Relaxed surfaces of TaTeMn (F-43m)

Miller indices refer to the conventional cell with roughly a = 5.9 Å. A slab's termination, or an adsorbate's site, needn't be the most stable one. Unless it was free, the lattice is the bulk crystal's, which may come from another functional.

A (111) slab (5 Mn, 5 Ta and 5 Te atoms), relaxed in r2SCAN+rVV10 with the first 7 atoms held:
15
Lattice="4.1884 0 0 -2.0942 3.6273 0 0 0 30.2892" pbc="T T F"
Mn 0 0 11.725
Ta 0 2.418 12.58
Te 0 0 14.29
Mn 0 2.418 15.145
Ta 2.094 1.209 16
Te 0 2.418 17.709
Mn 2.094 1.209 18.564
Te 0 2.418 7.485
Mn 2.094 1.209 8.335
Ta 0 0 9.14
Te 2.094 1.209 10.877
Ta 0 0 19.413
Te 2.094 1.209 21.146
Mn 0 0 21.961
Ta 0 2.418 22.803

A (110) slab (7 Mn, 7 Ta and 7 Te atoms), relaxed in r2SCAN+rVV10:
21
Lattice="4.1884 0 0 0 5.9233 0 0 0 27.4652" pbc="T T F"
Te 0 3.018 7.295
Ta 0 5.895 7.538
Mn 2.094 1.42 7.572
Ta 2.094 2.922 9.481
Mn 0 4.473 9.533
Te 2.094 5.902 9.586
Ta 0 0.013 11.646
Mn 2.094 1.495 11.646
Te 0 2.973 11.627
Te 2.094 0.014 13.733
Ta 2.094 2.979 13.733
Mn 0 4.46 13.733
Ta 0 0.013 15.82
Mn 2.094 1.495 15.819
Te 0 2.973 15.839
Mn 0 4.473 17.932
Te 2.094 5.902 17.879
Ta 2.094 2.922 17.984
Mn 2.094 1.42 19.893
Ta 0 5.895 19.927
Te 0 3.018 20.17

A (331) slab (10 Mn, 10 Ta and 10 Te atoms), relaxed in r2SCAN+rVV10 with the first 12 atoms held:
30
Lattice="4.1884 0 0 2.0942 9.1284 0 0 0 27.8095" pbc="T T F"
Te 4.188 3.844 11.527
Mn 2.094 2.402 11.866
Ta 4.188 0.961 12.206
Te 2.094 7.207 12.886
Mn 4.188 5.765 13.225
Ta 2.094 4.324 13.565
Te 2.094 1.441 14.244
Mn 0 0 14.584
Ta 4.188 7.687 14.924
Te 4.188 4.804 15.603
Mn 2.094 3.363 15.943
Ta 4.188 1.922 16.283
Te 4.188 2.784 7.458
Mn 2.094 1.335 7.922
Ta 2.094 9.075 8.226
Te 2.094 6.25 8.693
Mn 4.188 4.756 9.16
Ta 2.094 3.338 9.445
Te 2.094 0.46 10.23
Mn 2.094 8.177 10.5
Ta 4.188 6.687 10.79
Te 2.094 8.13 16.969
Mn 4.188 6.745 17.338
Ta 2.094 5.228 17.724
Te 2.094 2.329 18.281
Mn 4.188 0.943 18.615
Ta 4.188 8.608 19.008
Te 4.188 5.815 19.826
Mn 2.094 4.149 19.93
Ta 4.188 2.71 20.258

A (311) slab (18 Mn, 18 Ta and 18 Te atoms), relaxed in r2SCAN+rVV10 with the first 22 atoms held:
54
Lattice="7.2545 0 0 -2.4182 8.0202 0 0 0 30.0805" pbc="T T F"
Te 2.418 0.729 11.915
Te 1.209 4.739 11.915
Ta 3.627 3.281 12.808
Ta 2.418 7.291 12.808
Mn 1.209 2.552 13.254
Mn 0 6.562 13.254
Te 6.045 1.823 13.701
Te 4.836 5.833 13.701
Ta 1.209 0.365 14.594
Ta 0 4.375 14.594
Mn 4.836 3.646 15.04
Mn 3.627 7.656 15.04
Te 2.418 2.916 15.487
Te 1.209 6.927 15.487
Ta 4.836 1.458 16.38
Ta 3.627 5.468 16.38
Mn 2.418 0.729 16.826
Mn 1.209 4.739 16.826
Te 0 0 17.273
Te -1.209 4.01 17.273
Ta 1.209 2.552 18.166
Ta 0 6.562 18.166
Ta 6.974 0.323 7.596
Mn 3.742 3.461 8.038
Te 1.294 2.648 8.13
Te 0.176 6.641 8.089
Mn 2.634 7.251 8.053
Ta 4.838 5.752 8.351
Ta 3.683 1.141 9.199
Ta 2.356 5.045 9.273
Mn 1.163 0.352 9.585
Mn -0.066 4.405 9.655
Te 4.877 3.567 10.211
Te 3.611 7.703 10.262
Ta 0.041 2.212 10.946
Ta -1.157 6.211 10.97
Mn 3.675 5.47 11.425
Mn 4.825 1.446 11.5
Mn 6.051 1.824 18.593
Mn 4.842 5.834 18.592
Te 3.649 1.1 19.041
Te 2.44 5.11 19.041
Ta 4.863 3.653 20.004
Ta 3.653 7.664 20.003
Mn 2.388 2.907 20.345
Mn 1.179 6.917 20.345
Te 0.005 2.189 20.86
Te -1.204 6.199 20.86
Ta 2.42 0.73 21.695
Ta 1.211 4.74 21.695
Mn 0.04 0.012 22.061
Mn -1.169 4.022 22.061
Te 3.508 3.245 22.697
Te 2.299 7.255 22.697

A (211) slab (20 Mn, 20 Ta and 20 Te atoms), relaxed in r2SCAN+rVV10 with the first 24 atoms held:
60
Lattice="8.3768 0 0 0 10.2595 0 0 0 25.7818" pbc="T T F"
Te 2.094 1.71 11.077
Te 6.283 1.71 11.077
Mn 2.094 4.275 11.077
Mn 6.283 4.275 11.077
Ta 2.094 6.84 11.077
Ta 6.283 6.84 11.077
Mn 0 0.855 12.286
Mn 4.188 0.855 12.286
Ta 0 3.42 12.286
Ta 4.188 3.42 12.286
Te 0 8.55 12.286
Te 4.188 8.55 12.286
Ta 2.094 0 13.495
Ta 6.283 0 13.495
Te 2.094 5.13 13.495
Te 6.283 5.13 13.495
Mn 2.094 7.695 13.495
Mn 6.283 7.695 13.495
Te 0 1.71 14.705
Te 4.188 1.71 14.705
Mn 0 4.275 14.705
Mn 4.188 4.275 14.705
Ta 0 6.84 14.705
Ta 4.188 6.84 14.705
Te 8.359 1.811 7.338
Te 4.224 1.79 7.369
Mn 3.982 4.411 7.58
Mn 0.14 4.461 7.62
Ta 5.095 6.333 7.721
Ta 2.135 5.992 8.219
Te 2.096 8.69 8.517
Ta 6.282 3.576 8.613
Te 6.361 8.687 8.592
Mn 2.096 0.886 8.698
Mn 6.284 0.957 8.688
Ta 2.03 3.327 8.695
Ta 4.205 0.021 9.813
Ta 0.022 0.053 9.818
Mn 4.217 7.572 9.779
Mn 0.06 7.654 9.84
Te 4.198 5.054 10.041
Te 8.317 5.147 9.952
Mn 2.094 0.821 15.894
Mn 6.282 0.821 15.896
Te 2.094 8.577 15.91
Te 6.283 8.577 15.911
Ta 2.094 3.436 15.981
Ta 6.283 3.436 15.982
Te 0 5.16 17.126
Te 4.188 5.16 17.126
Mn 0 7.706 17.067
Mn 4.188 7.706 17.066
Ta 0 -0.001 17.178
Ta 4.188 10.258 17.177
Mn 2.094 4.392 18.199
Mn 6.282 4.393 18.199
Ta 2.094 6.892 18.257
Ta 6.282 6.891 18.257
Te 2.094 1.618 18.403
Te 6.282 1.617 18.405
